Relaxed structures from a DFT study of Ru(Me-amd)(CO) adsorbed on Ru(10-15)

They can include metastable forms and reference structures, such as a clean host or a free molecule. Learned potentials proposed many of the starting structures, and made any amorphous part.

A slab (C5H9N2ORu81), relaxed in rev-vdW-DF2 with the first 40 atoms held:
98
Lattice="12.5651 0 0 -1.1695 10.7792 0 0 0 25" pbc="T T F"
Ru 6.883 0.747 6
Ru 6.591 3.442 6
Ru 6.299 6.136 6
Ru 6.006 8.831 6
Ru 0.308 0.034 6.134
Ru 0.016 2.728 6.134
Ru -0.276 5.423 6.134
Ru -0.569 8.118 6.134
Ru 4.544 1.856 6.803
Ru 4.252 4.551 6.803
Ru 3.96 7.246 6.803
Ru 3.667 9.941 6.803
Ru 10.535 1.143 6.937
Ru 10.242 3.838 6.937
Ru 9.95 6.533 6.937
Ru 9.657 9.227 6.937
Ru 2.498 0.271 7.607
Ru 2.205 2.966 7.607
Ru 1.913 5.661 7.607
Ru 1.621 8.355 7.607
Ru 8.196 2.252 7.741
Ru 7.903 4.947 7.741
Ru 7.611 7.642 7.741
Ru 7.318 10.337 7.741
Ru 0.159 1.381 8.411
Ru -0.134 4.075 8.411
Ru -0.426 6.77 8.411
Ru -0.718 9.465 8.411
Ru 6.149 0.667 8.544
Ru 5.857 3.362 8.544
Ru 5.564 6.057 8.544
Ru 5.272 8.752 8.544
Ru 10.385 2.49 9.214
Ru 10.092 5.185 9.214
Ru 9.8 7.88 9.214
Ru 9.508 10.574 9.214
Ru 3.81 1.777 9.348
Ru 3.518 4.471 9.348
Ru 3.225 7.166 9.348
Ru 2.933 9.861 9.348
Ru 8.333 0.904 9.996
Ru 8.044 3.6 10.001
Ru 7.765 6.295 10.007
Ru 7.458 8.988 10.001
Ru 1.764 0.193 10.121
Ru 1.473 2.884 10.12
Ru 1.187 5.578 10.116
Ru 0.894 8.278 10.116
Ru 6.003 2.009 10.806
Ru 5.709 4.714 10.801
Ru 5.417 7.4 10.803
Ru 5.126 10.107 10.806
Ru 11.994 1.301 10.945
Ru 11.691 3.986 10.937
Ru 11.381 6.688 10.939
Ru 11.103 9.393 10.937
Ru 3.917 0.427 11.639
Ru 3.342 5.818 11.643
Ru 9.632 2.475 11.721
Ru 3.633 3.117 11.656
Ru 9.335 5.091 11.731
Ru 9.039 7.808 11.73
Ru 3.055 8.511 11.652
Ru 8.768 10.428 11.721
Ru 1.572 1.534 12.34
Ru 1.301 4.237 12.33
Ru 0.998 6.927 12.318
Ru 0.714 9.608 12.333
Ru 7.246 3.54 12.474
Ru 6.974 6.212 12.473
Ru 6.666 8.88 12.475
Ru 7.534 0.819 12.596
Ru 11.888 2.663 13.144
Ru 11.613 5.369 13.086
Ru 11.323 8.024 13.086
Ru 11.014 10.729 13.145
Ru 5.269 1.965 13.242
Ru 5.016 4.641 13.232
Ru 4.727 7.323 13.235
Ru 4.399 9.993 13.243
Ru 9.788 1.06 13.845
C 8.003 0.881 14.654
H 10.482 4.379 15.014
H 10.017 8.754 15.01
N 11.406 0.061 15.095
N 11.152 2.391 15.094
O 7.426 0.833 15.699
C 11.017 1.198 15.76
C 10.661 3.597 15.776
C 10.014 9.555 15.774
H 9.704 3.429 16.292
H 9.037 9.51 16.28
H 11.416 3.97 16.487
H 10.826 9.354 16.492
C 10.568 1.157 17.195
H 9.47 1.109 17.27
H 10.983 0.283 17.708
H 10.909 2.053 17.728

A slab (C5H9N2ORu81), relaxed in rev-vdW-DF2 with the first 40 atoms held:
98
Lattice="12.5651 0 0 -1.1695 10.7792 0 0 0 25" pbc="T T F"
Ru 6.883 0.747 6
Ru 6.591 3.442 6
Ru 6.299 6.136 6
Ru 6.006 8.831 6
Ru 0.308 0.034 6.134
Ru 0.016 2.728 6.134
Ru -0.276 5.423 6.134
Ru -0.569 8.118 6.134
Ru 4.544 1.856 6.803
Ru 4.252 4.551 6.803
Ru 3.96 7.246 6.803
Ru 3.667 9.941 6.803
Ru 10.535 1.143 6.937
Ru 10.242 3.838 6.937
Ru 9.95 6.533 6.937
Ru 9.657 9.227 6.937
Ru 2.498 0.271 7.607
Ru 2.205 2.966 7.607
Ru 1.913 5.661 7.607
Ru 1.621 8.355 7.607
Ru 8.196 2.252 7.741
Ru 7.903 4.947 7.741
Ru 7.611 7.642 7.741
Ru 7.318 10.337 7.741
Ru 0.159 1.381 8.411
Ru -0.134 4.075 8.411
Ru -0.426 6.77 8.411
Ru -0.718 9.465 8.411
Ru 6.149 0.667 8.544
Ru 5.857 3.362 8.544
Ru 5.564 6.057 8.544
Ru 5.272 8.752 8.544
Ru 10.385 2.49 9.214
Ru 10.092 5.185 9.214
Ru 9.8 7.88 9.214
Ru 9.508 10.574 9.214
Ru 3.81 1.777 9.348
Ru 3.518 4.471 9.348
Ru 3.225 7.166 9.348
Ru 2.933 9.861 9.348
Ru 8.336 0.9 10.001
Ru 8.039 3.603 9.994
Ru 7.753 6.294 10.007
Ru 7.473 8.992 10.009
Ru 1.77 0.189 10.112
Ru 1.471 2.887 10.128
Ru 1.176 5.576 10.123
Ru 0.895 8.276 10.111
Ru 6.003 2.022 10.8
Ru 5.708 4.703 10.802
Ru 5.415 7.411 10.801
Ru 5.124 10.095 10.803
Ru 11.983 1.301 10.937
Ru 11.693 3.992 10.936
Ru 11.395 6.691 10.932
Ru 11.087 9.381 10.941
Ru 3.628 3.123 11.639
Ru 3.047 8.512 11.643
Ru 3.929 0.428 11.651
Ru 9.646 2.337 11.713
Ru 9.338 5.186 11.739
Ru 3.338 5.809 11.658
Ru 9.04 7.785 11.736
Ru 8.749 10.505 11.736
Ru 1.598 1.514 12.331
Ru 1.297 4.22 12.332
Ru 1.026 6.949 12.314
Ru 0.699 9.618 12.317
Ru 7.539 0.792 12.477
Ru 6.945 6.236 12.479
Ru 6.678 8.907 12.473
Ru 7.249 3.518 12.617
Ru 11.855 2.632 13.142
Ru 11.562 5.353 13.143
Ru 11.318 8.062 13.085
Ru 11.032 10.727 13.09
Ru 5.275 1.91 13.243
Ru 4.977 4.658 13.244
Ru 4.717 7.336 13.233
Ru 4.428 10.017 13.234
Ru 9.577 3.701 13.752
C 7.763 3.444 14.621
N 11.105 3.066 15.157
N 11.995 5.204 15.192
H 10.105 1.233 15.303
H -0.161 7.246 15.371
O 7.277 3.328 15.701
H 1.234 6.206 15.7
C 11.839 4.049 15.801
C 0.142 6.298 15.844
C 10.721 1.878 15.943
H 11.6 1.295 16.268
H 10.123 2.162 16.824
H -0.089 6.367 16.918
H 0.364 2.754 17.103
C -0.125 3.738 17.14
H 0.623 4.477 17.439
H 11.665 3.686 17.921

A slab (C5H9N2ORu81), relaxed in rev-vdW-DF2 with the first 40 atoms held:
98
Lattice="12.5651 0 0 -1.1695 10.7792 0 0 0 25" pbc="T T F"
Ru 6.883 0.747 6
Ru 6.591 3.442 6
Ru 6.299 6.136 6
Ru 6.006 8.831 6
Ru 0.308 0.034 6.134
Ru 0.016 2.728 6.134
Ru -0.276 5.423 6.134
Ru -0.569 8.118 6.134
Ru 4.544 1.856 6.803
Ru 4.252 4.551 6.803
Ru 3.96 7.246 6.803
Ru 3.667 9.941 6.803
Ru 10.535 1.143 6.937
Ru 10.242 3.838 6.937
Ru 9.95 6.533 6.937
Ru 9.657 9.227 6.937
Ru 2.498 0.271 7.607
Ru 2.205 2.966 7.607
Ru 1.913 5.661 7.607
Ru 1.621 8.355 7.607
Ru 8.196 2.252 7.741
Ru 7.903 4.947 7.741
Ru 7.611 7.642 7.741
Ru 7.318 10.337 7.741
Ru 0.159 1.381 8.411
Ru -0.134 4.075 8.411
Ru -0.426 6.77 8.411
Ru -0.718 9.465 8.411
Ru 6.149 0.667 8.544
Ru 5.857 3.362 8.544
Ru 5.564 6.057 8.544
Ru 5.272 8.752 8.544
Ru 10.385 2.49 9.214
Ru 10.092 5.185 9.214
Ru 9.8 7.88 9.214
Ru 9.508 10.574 9.214
Ru 3.81 1.777 9.348
Ru 3.518 4.471 9.348
Ru 3.225 7.166 9.348
Ru 2.933 9.861 9.348
Ru 8.35 0.908 10.009
Ru 8.041 3.596 10.001
Ru 7.749 6.291 9.998
Ru 7.462 8.988 10.007
Ru 1.773 0.189 10.121
Ru 1.479 2.888 10.114
Ru 1.179 5.581 10.123
Ru 0.885 8.274 10.122
Ru 6.002 2.01 10.803
Ru 5.708 4.715 10.805
Ru 5.419 7.399 10.805
Ru 5.124 10.105 10.801
Ru 11.964 1.298 10.936
Ru 11.682 3.995 10.935
Ru 11.409 6.701 10.944
Ru 11.099 9.39 10.925
Ru 3.922 0.426 11.645
Ru 3.64 3.123 11.65
Ru 3.336 5.815 11.637
Ru 9.632 2.423 11.734
Ru 9.355 5.035 11.718
Ru 9.04 7.874 11.728
Ru 3.047 8.509 11.66
Ru 8.753 10.483 11.725
Ru 1.574 1.539 12.321
Ru 1.291 4.219 12.335
Ru 1.015 6.905 12.335
Ru 0.714 9.623 12.332
Ru 7.553 0.823 12.475
Ru 7.256 3.499 12.479
Ru 6.659 8.935 12.472
Ru 6.948 6.21 12.599
Ru 11.907 2.635 13.091
Ru 11.613 5.347 13.145
Ru 11.028 10.757 13.086
Ru 5.31 1.934 13.234
Ru 4.985 4.603 13.243
Ru 4.681 7.356 13.248
Ru 11.264 8.075 13.201
Ru 4.427 10.034 13.233
Ru 9.201 6.423 13.85
C 7.393 6.51 14.642
N 10.193 7.965 14.944
N 10.942 5.809 15.013
C 11.318 7.188 15.226
H 8.987 9.652 15.153
O 6.781 6.715 15.643
C 9.714 9.08 15.747
H 10.493 3.938 15.827
H 0.719 6.956 16.03
H 10.541 9.745 16.049
H 0.088 8.613 16.123
C 10.907 4.9 16.158
C -0.185 7.553 16.217
H 11.92 4.73 16.562
H 9.209 8.694 16.65
H 10.262 5.308 16.956
H -0.52 7.366 17.254

A slab (C5H9N2ORu81), relaxed in rev-vdW-DF2 with the first 40 atoms held:
98
Lattice="12.5651 0 0 -1.1695 10.7792 0 0 0 25" pbc="T T F"
Ru 6.883 0.747 6
Ru 6.591 3.442 6
Ru 6.299 6.136 6
Ru 6.006 8.831 6
Ru 0.308 0.034 6.134
Ru 0.016 2.728 6.134
Ru -0.276 5.423 6.134
Ru -0.569 8.118 6.134
Ru 4.544 1.856 6.803
Ru 4.252 4.551 6.803
Ru 3.96 7.246 6.803
Ru 3.667 9.941 6.803
Ru 10.535 1.143 6.937
Ru 10.242 3.838 6.937
Ru 9.95 6.533 6.937
Ru 9.657 9.227 6.937
Ru 2.498 0.271 7.607
Ru 2.205 2.966 7.607
Ru 1.913 5.661 7.607
Ru 1.621 8.355 7.607
Ru 8.196 2.252 7.741
Ru 7.903 4.947 7.741
Ru 7.611 7.642 7.741
Ru 7.318 10.337 7.741
Ru 0.159 1.381 8.411
Ru -0.134 4.075 8.411
Ru -0.426 6.77 8.411
Ru -0.718 9.465 8.411
Ru 6.149 0.667 8.544
Ru 5.857 3.362 8.544
Ru 5.564 6.057 8.544
Ru 5.272 8.752 8.544
Ru 10.385 2.49 9.214
Ru 10.092 5.185 9.214
Ru 9.8 7.88 9.214
Ru 9.508 10.574 9.214
Ru 3.81 1.777 9.348
Ru 3.518 4.471 9.348
Ru 3.225 7.166 9.348
Ru 2.933 9.861 9.348
Ru 8.335 0.904 10.011
Ru 8.049 3.606 10.021
Ru 7.762 6.298 10.006
Ru 7.464 8.989 10.009
Ru 1.769 0.192 10.119
Ru 1.472 2.884 10.115
Ru 1.185 5.579 10.115
Ru 0.895 8.275 10.111
Ru 6.003 2.012 10.797
Ru 5.709 4.723 10.798
Ru 5.42 7.402 10.802
Ru 5.115 10.101 10.791
Ru 11.997 1.291 10.945
Ru 11.691 3.98 10.934
Ru 11.383 6.685 10.938
Ru 11.105 9.392 10.938
Ru 3.927 0.43 11.646
Ru 3.627 3.12 11.641
Ru 3.342 5.812 11.649
Ru 9.643 2.466 11.712
Ru 9.338 5.113 11.73
Ru 9.041 7.806 11.731
Ru 3.053 8.511 11.652
Ru 8.76 10.45 11.735
Ru 1.579 1.538 12.337
Ru 1.3 4.236 12.33
Ru 0.999 6.92 12.318
Ru 0.726 9.606 12.326
Ru 7.238 3.546 12.506
Ru 6.97 6.229 12.47
Ru 6.666 8.902 12.477
Ru 7.56 0.811 12.592
Ru 11.87 2.631 13.136
Ru 11.612 5.361 13.082
Ru 11.328 8.023 13.082
Ru 11.064 10.721 13.137
Ru 5.239 1.932 13.238
Ru 4.975 4.664 13.228
Ru 4.725 7.33 13.232
Ru 4.417 10.009 13.234
Ru 9.81 1.066 13.928
C 8.137 2.01 14.158
O 7.625 2.98 14.737
H 10.071 8.68 14.943
N 11.277 2.335 15.133
N 10.223 10.774 15.056
H 11.106 4.428 15.224
C 9.998 9.477 15.71
C 11.055 1.137 15.767
C 10.895 3.551 15.865
H 9.818 3.575 16.101
H 8.988 9.39 16.142
H 10.762 9.294 16.483
H 11.495 3.656 16.782
C 10.659 1.097 17.214
H 9.887 1.843 17.435
H 10.274 0.116 17.506
H 11.538 1.32 17.844
